Relaxed point defects in Ca8Ta16O31 (Pm)

Each is one defect in a periodic cell, named by the atoms that it adds and removes. Nearby atoms may have rearranged, and its site needn't be the most stable one. Unless it was free, the lattice is the bulk crystal's, which may come from another functional.

One O vacancy (Ca16O61Ta32, charge -4), loosely relaxed in r2SCAN:
109
Lattice="10.0639 -5.8118 0.003 10.0639 5.8118 0.003 0.0038 0 11.945" pbc="T T T"
Ca 5.938 0.025 0.016
Ca 15.996 -0.026 0.021
O 10.124 -4.332 1.65
O 10.125 1.472 1.648
O 10.126 4.342 1.641
O 7.617 -2.907 1.709
O 12.641 -2.908 1.726
O 5.074 -1.478 1.651
O 10.126 -1.483 1.654
O 15.135 -1.476 1.663
O 2.571 0.001 1.693
O 7.579 -0.003 1.661
O 12.634 -0.001 1.704
O 17.642 0.002 1.667
O 5.071 1.474 1.659
O 15.138 1.476 1.658
O 7.626 2.905 1.693
O 12.658 2.905 1.71
Ta 9.278 -0.001 2.93
Ta 19.34 0 2.934
Ta 11.802 -4.36 3.002
Ta 9.274 -2.907 3.03
Ta 14.302 -2.906 3.027
Ta 6.772 -1.451 2.988
Ta 11.801 -1.452 3.003
Ta 16.836 -1.455 2.986
Ta 4.239 0.001 2.964
Ta 14.302 -0.003 2.971
Ta 16.835 1.45 2.993
Ta 6.773 1.454 2.982
Ta 11.801 1.45 2.989
Ta 9.275 2.906 3.016
Ta 14.302 2.905 3.035
Ta 11.802 4.36 2.987
O 10.107 -4.386 4.336
O 7.59 -2.907 4.31
O 12.628 -2.907 4.327
O 5.078 -1.426 4.342
O 10.107 -1.427 4.335
O 15.145 -1.435 4.343
O 2.585 -0.004 4.283
O 7.629 0.002 4.262
O 12.648 0.003 4.29
O 17.692 -0.003 4.267
O 5.081 1.433 4.338
O 10.107 1.426 4.325
O 15.141 1.425 4.347
O 7.596 2.906 4.303
O 12.622 2.906 4.311
O 10.107 4.387 4.325
Ca 5.974 -2.907 5.938
Ca 11.022 2.91 5.948
Ca 11.044 -2.908 6.006
Ca 9.117 0.001 6.043
Ca 19.177 0.002 6.047
Ca 5.998 2.907 5.966
Ca 4.043 0.041 6.083
Ca 14.106 -0.048 6.096
O 10 -4.305 7.579
O 7.463 -2.909 7.645
O 4.976 -1.473 7.59
O 9.991 -1.522 7.566
O 15.08 -1.494 7.62
O 2.421 -0.017 7.599
O 7.486 0.011 7.608
O 12.492 0.009 7.617
O 17.561 -0.007 7.62
O 5.011 1.494 7.61
O 9.998 1.531 7.558
O 15.044 1.471 7.598
O 10.005 4.3 7.571
O 7.472 2.911 7.679
O 12.491 2.907 7.674
O 12.493 -2.895 7.778
Ta 8.3 -1.453 8.942
Ta 0.777 0.043 8.867
Ta 5.825 0.007 8.912
Ta 10.822 -0.036 8.855
Ta 15.895 -0.007 8.921
Ta 8.327 1.454 8.948
Ta 8.308 -4.355 8.95
Ta 5.825 -2.904 8.982
Ta 3.287 -1.436 8.972
Ta 13.355 1.429 8.983
Ta 5.821 2.905 9.025
Ta 10.874 2.903 8.994
Ta 8.331 4.361 8.956
Ta 10.848 -2.89 9.06
Ta 13.324 -1.376 9.109
Ta 3.269 1.391 9.063
O 7.466 0.002 10.232
O 17.538 0.002 10.242
O 9.929 -4.397 10.334
O 7.478 -2.902 10.28
O 5.017 -1.444 10.3
O 9.913 -1.396 10.319
O 15.162 -1.424 10.333
O 5.077 1.418 10.322
O 10.022 1.403 10.285
O 15.094 1.451 10.304
O 7.53 2.906 10.292
O 12.531 2.904 10.297
O 10.029 4.411 10.292
Ca 13.979 -2.897 11.773
Ca 11.321 -0.152 11.767
Ca 1.188 0.135 11.811
Ca 9.102 -2.888 11.878
Ca 9.18 2.892 11.866
Ca 14.129 2.898 11.874

One O vacancy (Ca16O61Ta32, charge -3, atomic moments summing to 0.5 μB), loosely relaxed in r2SCAN:
109
Lattice="10.0639 -5.8118 0.003 10.0639 5.8118 0.003 0.0038 0 11.945" pbc="T T T"
Ca 5.964 0.015 0.021
Ca 16.027 -0.015 0.026
O 10.121 -4.332 1.646
O 5.076 -1.478 1.647
O 10.123 -1.481 1.645
O 5.073 1.479 1.648
O 10.125 1.47 1.639
O 10.124 4.343 1.636
O 7.616 -2.907 1.708
O 12.643 -2.906 1.716
O 15.137 -1.479 1.653
O 2.57 0.003 1.679
O 7.584 -0.002 1.662
O 12.635 -0.002 1.686
O 17.648 0.002 1.668
O 15.14 1.477 1.653
O 7.626 2.906 1.694
O 12.658 2.906 1.705
Ta 9.277 -0.001 2.931
Ta 19.339 0.001 2.936
Ta 11.803 -4.359 2.995
Ta 9.274 -2.906 3.026
Ta 14.302 -2.906 3.024
Ta 6.773 -1.451 2.987
Ta 11.803 -1.453 2.995
Ta 16.837 -1.455 2.985
Ta 4.24 0.003 2.955
Ta 14.303 -0.003 2.961
Ta 6.773 1.455 2.981
Ta 11.803 1.45 2.983
Ta 16.836 1.451 2.991
Ta 9.275 2.906 3.014
Ta 14.301 2.906 3.032
Ta 11.803 4.361 2.982
O 10.11 -4.385 4.33
O 7.591 -2.905 4.307
O 12.627 -2.906 4.318
O 5.076 -1.424 4.336
O 10.109 -1.426 4.329
O 15.144 -1.433 4.338
O 2.587 -0.002 4.273
O 7.629 0.003 4.26
O 12.65 0.002 4.279
O 17.692 -0.003 4.266
O 5.08 1.433 4.333
O 10.109 1.427 4.321
O 15.139 1.424 4.34
O 7.596 2.906 4.301
O 12.62 2.907 4.305
O 10.109 4.386 4.321
Ca 5.977 -2.906 5.934
Ca 11.022 2.908 5.948
Ca 11.042 -2.906 5.993
Ca 9.116 0.002 6.04
Ca 19.179 -0.001 6.045
Ca 6.002 2.906 5.962
Ca 4.044 0.039 6.073
Ca 14.107 -0.041 6.08
O 10.002 -4.311 7.578
O 7.461 -2.908 7.65
O 4.976 -1.47 7.592
O 9.995 -1.51 7.569
O 15.073 -1.493 7.621
O 2.434 0.002 7.618
O 7.492 0.013 7.616
O 12.501 -0.005 7.628
O 17.563 -0.01 7.625
O 5.004 1.495 7.615
O 10.011 1.515 7.58
O 15.043 1.47 7.597
O 10.015 4.307 7.59
O 7.482 2.909 7.682
O 12.49 2.907 7.677
O 12.502 -2.899 7.758
Ta 8.308 -4.355 8.949
Ta 8.303 -1.454 8.943
Ta 0.785 0.049 8.889
Ta 5.824 0.006 8.914
Ta 10.837 -0.047 8.882
Ta 15.892 -0.005 8.921
Ta 5.821 -2.905 8.982
Ta 10.844 -2.897 9.042
Ta 3.288 -1.436 8.966
Ta 13.354 1.433 8.975
Ta 8.332 1.452 8.955
Ta 5.83 2.907 9.023
Ta 10.879 2.903 9.005
Ta 8.335 4.362 8.96
Ta 13.339 -1.411 9.084
Ta 3.277 1.423 9.064
O 7.469 0 10.233
O 17.537 0.003 10.241
O 9.931 -4.393 10.333
O 7.474 -2.904 10.276
O 5.008 -1.439 10.301
O 9.922 -1.41 10.326
O 15.133 -1.415 10.335
O 5.062 1.414 10.328
O 10.022 1.401 10.3
O 15.078 1.444 10.305
O 7.528 2.906 10.293
O 12.541 2.906 10.292
O 10.027 4.409 10.305
Ca 14.016 -2.905 11.802
Ca 11.218 -0.12 11.833
Ca 9.089 -2.897 11.875
Ca 1.113 0.106 11.859
Ca 9.162 2.896 11.873
Ca 14.139 2.904 11.877

One interstitial Ca atom (Ca17O62Ta32, charge +2), loosely relaxed in r2SCAN:
111
Lattice="10.0639 -5.8118 0.003 10.0639 5.8118 0.003 0.0038 0 11.945" pbc="T T T"
Ca 0.971 -0.021 0.032
Ca 5.977 -0.007 0.047
Ca 11.037 0 0.034
Ca 16.041 -0.016 0.051
O 10.094 -4.347 1.621
O 5.056 -1.488 1.638
O 10.094 -1.485 1.62
O 15.115 -1.495 1.646
O 5.052 1.475 1.642
O 10.107 1.473 1.638
O 15.12 1.468 1.642
O 10.107 4.32 1.638
O 7.621 -2.915 1.693
O 12.643 -2.916 1.693
O 2.557 -0.017 1.656
O 7.577 0 1.654
O 12.622 -0.001 1.658
O 17.64 -0.018 1.658
O 7.605 2.897 1.705
O 12.637 2.896 1.718
Ta 11.779 -4.366 2.946
Ta 11.779 -1.464 2.947
Ta 4.227 -0.007 2.942
Ta 9.252 -0.004 2.926
Ta 14.291 -0.012 2.946
Ta 19.317 -0.016 2.93
Ta 9.262 -2.915 3.026
Ta 14.283 -2.916 3.033
Ta 6.762 -1.465 2.958
Ta 16.815 -1.466 2.976
Ta 6.752 1.447 2.972
Ta 11.792 1.445 2.993
Ta 16.826 1.448 2.962
Ta 9.257 2.897 3.024
Ta 14.29 2.896 3.026
Ta 11.791 4.347 2.993
O 7.583 -0.01 4.241
O 17.646 -0.007 4.244
O 10.105 -4.428 4.302
O 7.59 -2.914 4.277
O 12.549 -2.915 4.34
O 5.09 -1.449 4.315
O 10.104 -1.402 4.303
O 15.127 -1.434 4.336
O 2.577 0.026 4.312
O 12.641 -0.045 4.316
O 5.064 1.414 4.333
O 10.092 1.408 4.333
O 15.154 1.431 4.319
O 7.581 2.898 4.3
O 12.617 2.897 4.31
O 10.093 4.383 4.334
Ca 6.07 -2.914 5.925
Ca 5.993 2.892 5.923
Ca 11.02 2.892 5.925
Ca 11.671 -4.428 5.998
Ca 11.68 -1.408 5.999
Ca 4.302 -0.119 6.014
Ca 18.987 -0.101 6.014
Ca 8.928 0.064 6.01
Ca 14.371 0.099 6.016
O 2.492 -0.026 7.535
O 12.559 0.003 7.539
O 9.996 -4.399 7.579
O 12.504 -2.919 7.565
O 5.015 -1.514 7.631
O 15.059 -1.481 7.607
O 9.998 -1.44 7.579
O 4.995 1.457 7.605
O 10.011 1.475 7.615
O 15.079 1.488 7.636
O 10.01 4.31 7.615
O 7.477 -2.919 7.699
O 7.467 -0.009 7.66
O 17.53 -0.015 7.664
O 7.474 2.895 7.686
O 12.505 2.895 7.676
Ta 10.852 -2.919 8.942
Ta 3.287 -1.463 8.946
Ta 13.356 -1.455 8.934
Ta 0.795 -0.025 8.899
Ta 5.817 -0.013 8.939
Ta 10.859 -0.001 8.904
Ta 15.881 -0.013 8.944
Ta 3.291 1.429 8.932
Ta 13.351 1.442 8.949
Ta 8.327 -4.376 8.959
Ta 5.834 -2.919 9.019
Ta 8.327 -1.46 8.959
Ta 8.318 1.445 8.972
Ta 5.824 2.895 8.996
Ta 10.862 2.893 9.006
Ta 8.318 4.344 8.973
O 12.526 -2.917 10.22
O 7.476 -0.013 10.248
O 10.043 -4.398 10.269
O 7.517 -2.918 10.276
O 4.966 -1.435 10.303
O 10.043 -1.438 10.269
O 15.023 -1.443 10.294
O 17.539 -0.01 10.253
O 4.958 1.419 10.289
O 10.027 1.407 10.301
O 15.029 1.411 10.307
O 7.489 2.894 10.285
O 12.539 2.895 10.267
O 10.027 4.381 10.301
Ca 9.109 -2.917 11.884
Ca 14.113 -2.917 11.891
Ca 9.087 2.894 11.898
Ca 14.122 2.895 11.907

One interstitial Ta atom (Ca16O62Ta33, charge +1), loosely relaxed in r2SCAN:
111
Lattice="10.0639 -5.8118 0.003 10.0639 5.8118 0.003 0.0038 0 11.945" pbc="T T T"
Ca 11.077 0.005 0.048
Ca 0.399 0.006 0.093
Ca 6.196 0.006 0.091
Ca 16.102 0.006 0.061
O 2.525 0.005 1.384
O 5.115 -1.488 1.617
O 5.115 1.497 1.617
O 10.049 -4.28 1.676
O 7.627 -2.893 1.74
O 12.659 -2.873 1.683
O 10.119 -1.461 1.663
O 15.168 -1.464 1.662
O 7.649 0.004 1.708
O 12.647 0.004 1.669
O 17.68 0.005 1.697
O 10.119 1.468 1.662
O 15.167 1.474 1.662
O 7.627 2.9 1.74
O 12.659 2.881 1.682
O 10.049 4.289 1.675
Ta 11.801 -4.346 2.916
Ta 4.242 0.005 2.869
Ta 11.8 4.355 2.915
Ta 14.309 -2.906 3.018
Ta 6.776 -1.449 3.007
Ta 11.82 -1.448 2.993
Ta 16.847 -1.449 3.019
Ta 9.29 0.004 2.98
Ta 14.315 0.005 2.961
Ta 19.33 0.004 2.992
Ta 6.776 1.457 3.007
Ta 11.82 1.457 2.993
Ta 16.846 1.458 3.019
Ta 14.309 2.914 3.017
Ta 9.271 -2.892 3.06
Ta 9.271 2.9 3.059
O 2.589 0.004 4.165
O 10.14 -4.385 4.331
O 7.596 -2.893 4.332
O 12.634 -2.933 4.28
O 5.055 -1.407 4.303
O 15.142 -1.433 4.341
O 7.619 0.004 4.291
O 12.668 0.004 4.271
O 17.69 0.004 4.313
O 5.056 1.417 4.304
O 10.133 1.431 4.349
O 15.141 1.442 4.341
O 7.596 2.902 4.331
O 12.633 2.943 4.279
O 10.14 4.394 4.33
O 10.133 -1.423 4.35
Ca 6.001 -2.883 5.939
Ca 11.044 -2.905 5.936
Ca 6.001 2.895 5.939
Ca 11.042 2.915 5.934
Ca 4.039 0.006 5.987
Ca 9.113 0.007 6.039
Ca 14.149 0.008 6.023
Ca 19.221 0.006 6.074
O 10.027 -1.48 7.622
O 15.08 -1.471 7.617
O 5.032 -1.441 7.619
O 12.539 0.009 7.607
O 5.03 1.458 7.62
O 10.027 1.496 7.621
O 15.08 1.489 7.618
O 10.064 -4.323 7.677
O 7.491 -2.9 7.696
O 12.476 -2.84 7.684
O 2.502 0.006 7.676
O 7.51 0.008 7.654
O 17.612 0.009 7.666
O 7.492 2.917 7.695
O 12.475 2.854 7.681
O 10.064 4.337 7.677
Ta 3.306 -1.513 8.947
Ta 5.852 0.009 8.93
Ta 10.877 0.009 8.908
Ta 15.92 0.009 8.922
Ta 8.355 -4.345 8.981
Ta 5.847 -2.903 9.009
Ta 10.873 -2.877 9.033
Ta 8.343 -1.445 8.963
Ta 13.368 -1.403 8.952
Ta 0.868 0.007 9.042
Ta 13.366 1.422 8.953
Ta 3.303 1.521 8.952
Ta 8.343 1.461 8.963
Ta 5.848 2.923 9.008
Ta 10.874 2.894 9.033
Ta 8.354 4.362 8.981
O 7.511 0.009 10.236
O 9.988 -4.326 10.35
O 7.503 -2.886 10.293
O 12.571 -2.798 10.278
O 10.036 -1.385 10.317
O 15.079 -1.397 10.297
O 17.566 0.009 10.264
O 10.035 1.403 10.317
O 15.078 1.415 10.296
O 12.571 2.818 10.279
O 7.503 2.903 10.293
O 9.987 4.341 10.349
O 4.985 -1.36 10.4
O 4.99 1.383 10.397
Ta 3.337 0.014 11.102
Ca 9.086 -2.802 11.917
Ca 14.17 -2.78 11.919
Ca 9.086 2.814 11.917
Ca 14.171 2.795 11.919

One interstitial Ta atom (Ca16O62Ta33, charge +3), loosely relaxed in r2SCAN:
111
Lattice="10.0639 -5.8118 0.003 10.0639 5.8118 0.003 0.0038 0 11.945" pbc="T T T"
Ca 5.952 0.011 0.049
Ca 11.092 0.04 0.015
Ca 16.125 0.016 0.057
O 10.168 -4.324 1.504
O 12.582 -3.036 1.481
O 5.082 -1.504 1.648
O 15.171 -1.493 1.648
O 10.102 -1.447 1.636
O 12.639 -0.017 1.634
O 5.085 1.457 1.641
O 10.108 1.465 1.635
O 7.582 -2.941 1.726
O 2.574 -0.07 1.694
O 7.594 -0.041 1.65
O 17.661 -0.036 1.687
O 15.163 1.452 1.656
O 7.598 2.882 1.724
O 12.657 2.923 1.661
O 10.132 4.273 1.656
Ta 11.793 -1.468 2.935
Ta 9.27 -0.012 2.943
Ta 14.302 -0.026 2.934
Ta 19.341 -0.033 2.911
Ta 11.803 -4.404 2.97
Ta 9.267 -2.92 3.001
Ta 14.3 -2.934 2.999
Ta 6.766 -1.476 3.001
Ta 16.839 -1.474 3.007
Ta 4.244 -0.029 2.957
Ta 6.769 1.426 2.993
Ta 11.807 1.431 2.968
Ta 16.842 1.422 3.007
Ta 9.268 2.879 3.036
Ta 14.304 2.883 3.035
Ta 11.802 4.328 3.024
O 12.612 -2.927 4.249
O 12.644 -0.043 4.228
O 10.117 -4.397 4.291
O 7.613 -2.932 4.303
O 10.125 -1.456 4.302
O 15.119 -1.459 4.313
O 5.07 -1.442 4.335
O 2.585 -0.011 4.267
O 7.623 -0.023 4.258
O 17.713 -0.023 4.262
O 5.059 1.418 4.324
O 10.121 1.403 4.325
O 15.136 1.395 4.329
O 7.587 2.878 4.312
O 12.629 2.864 4.31
O 10.103 4.378 4.331
Ca 5.995 -2.908 5.905
Ca 11.055 -2.899 5.928
Ca 5.987 2.907 5.924
Ca 11.025 2.915 5.931
Ca 4.025 0.035 6.034
Ca 9.09 0.025 6.005
Ca 14.094 0.007 6.012
Ca 19.182 0.031 6.031
O 4.958 -1.432 7.599
O 10.02 -1.439 7.608
O 15.006 -1.445 7.647
O 12.517 0.025 7.647
O 7.469 0.069 7.618
O 4.935 1.526 7.644
O 10.006 1.549 7.621
O 15.02 1.499 7.606
O 10.03 -4.29 7.706
O 7.477 -2.879 7.667
O 2.418 0.069 7.681
O 17.596 0.052 7.677
O 12.476 2.949 7.71
O 7.463 2.971 7.692
O 10.025 4.401 7.687
O 12.477 -2.871 7.775
Ta 3.292 -1.421 8.945
Ta 8.292 -1.384 8.905
Ta 5.799 0.047 8.909
Ta 15.88 0.04 8.909
Ta 10.838 0.068 8.893
Ta 8.299 1.505 8.949
Ta 8.307 -4.297 8.999
Ta 5.8 -2.867 8.957
Ta 10.821 -2.82 9.042
Ta 13.331 -1.386 9.02
Ta 0.806 0.054 9.031
Ta 3.259 1.459 9.038
Ta 13.34 1.478 8.972
Ta 5.806 2.947 8.994
Ta 10.84 2.953 9.033
Ta 8.32 4.403 8.986
O 7.427 -2.83 10.23
O 9.961 -1.284 10.247
O 7.452 0.027 10.222
O 17.519 0.052 10.233
O 4.964 -1.398 10.282
O 15.053 -1.358 10.299
O 4.992 1.448 10.313
O 15.058 1.447 10.274
O 9.996 1.462 10.293
O 7.457 2.95 10.275
O 12.568 2.97 10.349
O 9.988 4.392 10.356
O 9.919 -4.216 10.48
O 12.498 -2.818 10.498
Ta 11.361 -3.921 11.837
Ca 14.425 -2.842 11.905
Ca 8.748 -2.336 11.906
Ca 14.336 2.808 11.919
Ca 8.984 2.878 11.914
Ca 11.732 4.594 11.894

One interstitial Ta atom (Ca16O62Ta33, charge +5), loosely relaxed in r2SCAN:
111
Lattice="10.0639 -5.8118 0.003 10.0639 5.8118 0.003 0.0038 0 11.945" pbc="T T T"
Ca 6.013 -0.04 0.031
Ca 11.182 0.016 0.016
Ca 15.91 0.107 0.065
O 2.487 0.166 1.441
O 10.152 -4.33 1.501
O 12.645 -2.959 1.507
O 5.088 -1.468 1.632
O 10.141 -1.449 1.636
O 5.114 1.487 1.624
O 10.039 4.338 1.641
O 7.604 -2.893 1.727
O 15.172 -1.444 1.659
O 7.616 0 1.66
O 12.66 0.019 1.671
O 17.656 0.023 1.652
O 10.138 1.463 1.651
O 15.137 1.517 1.668
O 7.623 2.92 1.709
O 12.648 2.901 1.689
Ta 11.79 -4.344 2.947
Ta 4.233 0.015 2.877
Ta 9.286 0.008 2.944
Ta 11.786 4.373 2.884
Ta 9.27 -2.884 3.015
Ta 14.318 -2.89 2.993
Ta 6.769 -1.438 2.989
Ta 11.819 -1.43 2.954
Ta 16.842 -1.441 2.999
Ta 14.311 0.022 2.957
Ta 19.327 0.006 2.97
Ta 6.776 1.462 2.98
Ta 11.816 1.467 2.983
Ta 16.828 1.48 3.004
Ta 9.27 2.918 3.027
Ta 14.296 2.932 3.021
O 12.634 -2.906 4.241
O 2.575 0.011 4.161
O 7.63 0.012 4.247
O 12.66 0 4.247
O 12.61 2.964 4.249
O 10.131 -4.36 4.304
O 7.612 -2.886 4.292
O 5.057 -1.39 4.288
O 10.143 -1.436 4.31
O 15.14 -1.432 4.31
O 17.691 0.018 4.272
O 5.049 1.435 4.286
O 10.126 1.441 4.312
O 15.138 1.452 4.329
O 7.595 2.916 4.289
O 10.136 4.412 4.298
Ca 6.022 -2.885 5.916
Ca 6.012 2.88 5.918
Ca 11.057 2.928 5.916
Ca 11.107 -2.906 5.96
Ca 4.018 0.006 5.998
Ca 9.136 -0.008 6.002
Ca 14.153 -0.012 6.018
Ca 19.214 0.022 6.049
O 5.006 -1.484 7.608
O 7.542 -0.027 7.63
O 15.096 1.448 7.618
O 5 1.46 7.649
O 10.073 1.471 7.611
O 7.544 -2.951 7.698
O 10.088 -1.535 7.651
O 15.075 -1.499 7.655
O 12.583 -0.069 7.652
O 2.48 0.013 7.708
O 17.651 0 7.703
O 7.52 2.896 7.682
O 12.534 2.895 7.686
O 10.08 4.348 7.689
O 10.105 -4.36 7.755
O 12.538 -2.946 7.818
Ta 8.368 -1.458 8.935
Ta 5.868 -0.018 8.903
Ta 10.905 -0.015 8.892
Ta 15.935 -0.011 8.924
Ta 8.367 1.424 8.934
Ta 13.395 1.419 8.945
Ta 8.367 -4.365 9.01
Ta 5.868 -2.922 8.978
Ta 3.345 -1.493 8.961
Ta 13.405 -1.448 9.03
Ta 5.881 2.878 8.987
Ta 10.908 2.878 9.02
Ta 8.377 4.32 8.969
Ta 10.915 -2.911 9.107
Ta 0.872 -0.029 9.061
Ta 3.335 1.395 9.069
O 7.523 -0.035 10.218
O 12.601 2.864 10.25
O 7.515 -2.912 10.257
O 5.015 -1.449 10.271
O 10.053 -1.372 10.296
O 15.121 -1.405 10.289
O 17.571 -0.012 10.31
O 5.089 1.395 10.305
O 10.079 1.364 10.271
O 15.07 1.429 10.28
O 7.537 2.872 10.262
O 10.019 4.287 10.346
O 10.137 -4.363 10.578
O 12.614 -2.948 10.551
Ta 11.792 -4.238 11.947
Ca 14.596 -2.855 11.905
Ca 8.903 -2.473 11.929
Ca 19.211 -0.142 11.904
Ca 9.107 2.615 11.906
Ca 14.123 2.955 11.908

One interstitial Ta atom (Ca16O62Ta33, charge -1, atomic moments summing to 1.3 μB), loosely relaxed in r2SCAN:
111
Lattice="10.0639 -5.8118 0.003 10.0639 5.8118 0.003 0.0038 0 11.945" pbc="T T T"
Ca 5.99 -0.057 0.04
Ca 16.036 0.071 0.022
Ca 11.019 0.182 0.062
O 10.104 -4.306 1.612
O 10.079 -1.429 1.633
O 15.12 1.519 1.647
O 10.107 4.369 1.639
O 7.581 -2.866 1.703
O 12.655 -2.85 1.69
O 5.057 -1.456 1.659
O 15.154 -1.424 1.662
O 2.567 -0.001 1.7
O 7.57 0.032 1.678
O 17.634 0.04 1.653
O 12.614 0.074 1.686
O 5.099 1.476 1.677
O 10.08 1.54 1.664
O 7.591 2.938 1.701
O 12.633 2.939 1.717
Ta 9.251 0.034 2.945
Ta 19.326 0.039 2.919
Ta 11.794 -4.323 2.961
Ta 9.256 -2.871 3.006
Ta 14.288 -2.869 3.027
Ta 6.753 -1.421 3.002
Ta 11.788 -1.411 2.964
Ta 16.824 -1.413 2.993
Ta 4.225 0.027 2.969
Ta 14.285 0.04 2.957
Ta 6.76 1.483 3.005
Ta 11.783 1.493 3.006
Ta 16.817 1.487 2.987
Ta 9.25 2.947 3.029
Ta 14.281 2.939 3.044
Ta 11.786 4.393 2.998
O 17.675 0.042 4.249
O 10.095 -4.354 4.296
O 7.584 -2.878 4.304
O 12.61 -2.866 4.285
O 5.058 -1.396 4.35
O 10.096 -1.397 4.311
O 15.126 -1.394 4.336
O 2.564 0.045 4.271
O 7.608 0.029 4.277
O 12.63 0.03 4.271
O 5.056 1.46 4.343
O 10.084 1.458 4.336
O 15.122 1.451 4.34
O 12.608 2.942 4.325
O 7.581 2.95 4.316
O 10.092 4.422 4.322
Ca 5.959 -2.891 5.916
Ca 11.017 -2.899 5.881
Ca 5.975 2.911 5.933
Ca 11.007 2.905 5.933
Ca 9.086 0.025 6.022
Ca 14.088 -0.024 6.045
Ca 19.131 -0.044 5.991
Ca 4.023 0.042 6.058
O 9.967 -4.423 7.502
O 9.986 -1.446 7.536
O 7.431 -2.909 7.639
O 4.95 -1.476 7.606
O 15.076 -1.512 7.594
O 2.447 0.001 7.644
O 7.481 -0.011 7.629
O 12.478 -0.023 7.622
O 17.526 -0.036 7.591
O 10.003 1.471 7.619
O 15.008 1.468 7.592
O 9.993 4.273 7.576
O 12.502 -2.95 7.678
O 4.95 1.465 7.653
O 7.472 2.866 7.66
O 12.474 2.876 7.677
Ta 10.772 -2.956 8.834
Ta 8.276 -4.388 8.893
Ta 8.292 -1.477 8.93
Ta 0.754 -0.034 8.856
Ta 5.807 -0.017 8.915
Ta 10.848 -0.022 8.916
Ta 15.872 -0.01 8.889
Ta 8.302 4.338 8.931
Ta 5.788 -2.918 8.972
Ta 3.247 -1.462 8.96
Ta 13.356 -1.489 8.99
Ta 8.309 1.43 8.959
Ta 13.323 1.426 8.959
Ta 5.828 2.888 8.98
Ta 10.836 2.884 9.006
Ta 3.208 1.417 9.128
O 9.942 -4.425 10.217
O 7.46 -2.934 10.237
O 7.468 -0.041 10.232
O 17.519 -0.004 10.208
O 4.965 -1.453 10.301
O 10.022 -1.478 10.33
O 15.15 -1.401 10.269
O 5.117 1.386 10.294
O 9.98 1.419 10.312
O 15.02 1.423 10.29
O 7.488 2.894 10.275
O 12.511 2.876 10.294
O 9.99 4.39 10.276
Ta 11.959 -2.495 11.063
O 12.802 -4.214 11.256
Ca 8.984 -2.981 11.88
Ca 14.628 -2.915 11.917
Ca 1.184 0.057 11.873
Ca 14.111 2.916 11.903
Ca 9.089 2.99 11.891

One interstitial Ta atom (Ca16O62Ta33, charge -3, atomic moments summing to 1.3 μB), loosely relaxed in r2SCAN:
111
Lattice="10.0639 -5.8118 0.003 10.0639 5.8118 0.003 0.0038 0 11.945" pbc="T T T"
Ca 5.923 0.009 0.002
Ca 15.943 0.008 0.026
O 10.141 -1.45 1.639
O 17.684 0.008 1.643
O 10.142 1.465 1.638
O 10.062 -4.312 1.68
O 7.63 -2.894 1.713
O 12.661 -2.882 1.721
O 5.105 -1.471 1.679
O 15.152 -1.474 1.659
O 2.563 0.011 1.658
O 7.594 0.008 1.663
O 12.656 0.008 1.671
O 5.105 1.488 1.68
O 15.153 1.49 1.659
O 7.63 2.91 1.712
O 12.662 2.898 1.72
O 10.062 4.33 1.679
Ta 9.286 0.009 2.94
Ta 11.798 -4.347 2.969
Ta 9.277 -2.892 3.038
Ta 14.31 -2.901 3.034
Ta 6.78 -1.441 2.996
Ta 11.819 -1.443 2.993
Ta 16.847 -1.448 2.997
Ta 4.243 0.009 2.959
Ta 14.32 0.009 2.96
Ta 19.342 0.009 2.997
Ta 6.781 1.458 2.997
Ta 11.82 1.461 2.992
Ta 16.847 1.465 2.998
Ta 9.278 2.91 3.037
Ta 14.311 2.918 3.034
Ta 11.798 4.365 2.968
O 10.122 -4.368 4.347
O 7.604 -2.893 4.314
O 12.632 -2.903 4.306
O 5.079 -1.416 4.342
O 10.125 -1.414 4.328
O 15.153 -1.421 4.338
O 2.579 0.009 4.26
O 7.638 0.009 4.269
O 12.667 0.009 4.276
O 17.688 0.008 4.299
O 5.079 1.434 4.342
O 10.125 1.432 4.327
O 15.152 1.439 4.339
O 7.604 2.91 4.313
O 12.632 2.922 4.304
O 10.122 4.386 4.346
Ca 6.005 -2.878 5.938
Ca 6.006 2.897 5.938
Ca 11.053 -2.902 5.963
Ca 9.14 0.008 6.017
Ca 14.172 0.008 6.033
Ca 11.052 2.92 5.963
Ca 4.03 0.009 6.103
Ca 19.244 0.01 6.103
O 10.058 -4.285 7.626
O 7.52 -2.895 7.628
O 5.055 -1.463 7.582
O 10.052 -1.485 7.553
O 15.097 -1.461 7.58
O 7.533 0.009 7.583
O 12.556 0.009 7.561
O 17.605 0.01 7.635
O 5.055 1.481 7.582
O 10.053 1.502 7.55
O 15.097 1.48 7.58
O 7.52 2.913 7.628
O 10.058 4.303 7.625
O 12.519 -2.889 7.686
O 12.519 2.906 7.685
O 2.487 0.009 7.762
Ta 8.354 -4.33 8.943
Ta 8.355 -1.434 8.914
Ta 13.385 -1.417 8.935
Ta 5.867 0.009 8.89
Ta 10.894 0.008 8.853
Ta 15.929 0.01 8.912
Ta 13.386 1.436 8.934
Ta 8.356 1.452 8.914
Ta 8.354 4.349 8.942
Ta 5.873 -2.903 8.967
Ta 10.899 -2.871 9.007
Ta 5.873 2.922 8.966
Ta 10.899 2.888 9.006
Ta 3.323 -1.437 9.076
Ta 0.865 0.009 9.085
Ta 3.325 1.456 9.076
O 7.519 0.01 10.215
O 9.925 -4.233 10.335
O 7.533 -2.873 10.258
O 12.551 -2.727 10.291
O 5.153 -1.468 10.277
O 10.048 -1.356 10.284
O 15.09 -1.41 10.284
O 17.58 0.01 10.301
O 10.049 1.374 10.285
O 15.089 1.428 10.286
O 5.154 1.487 10.275
O 12.55 2.745 10.29
O 7.533 2.892 10.258
O 9.925 4.252 10.334
Ta 2.483 0.008 11.389
Ca 14.104 -3.006 11.866
Ca 9.098 -2.668 11.877
Ca 11.206 0.008 11.889
Ca 19.573 0.01 11.876
Ca 9.099 2.688 11.877
Ca 14.105 3.023 11.865
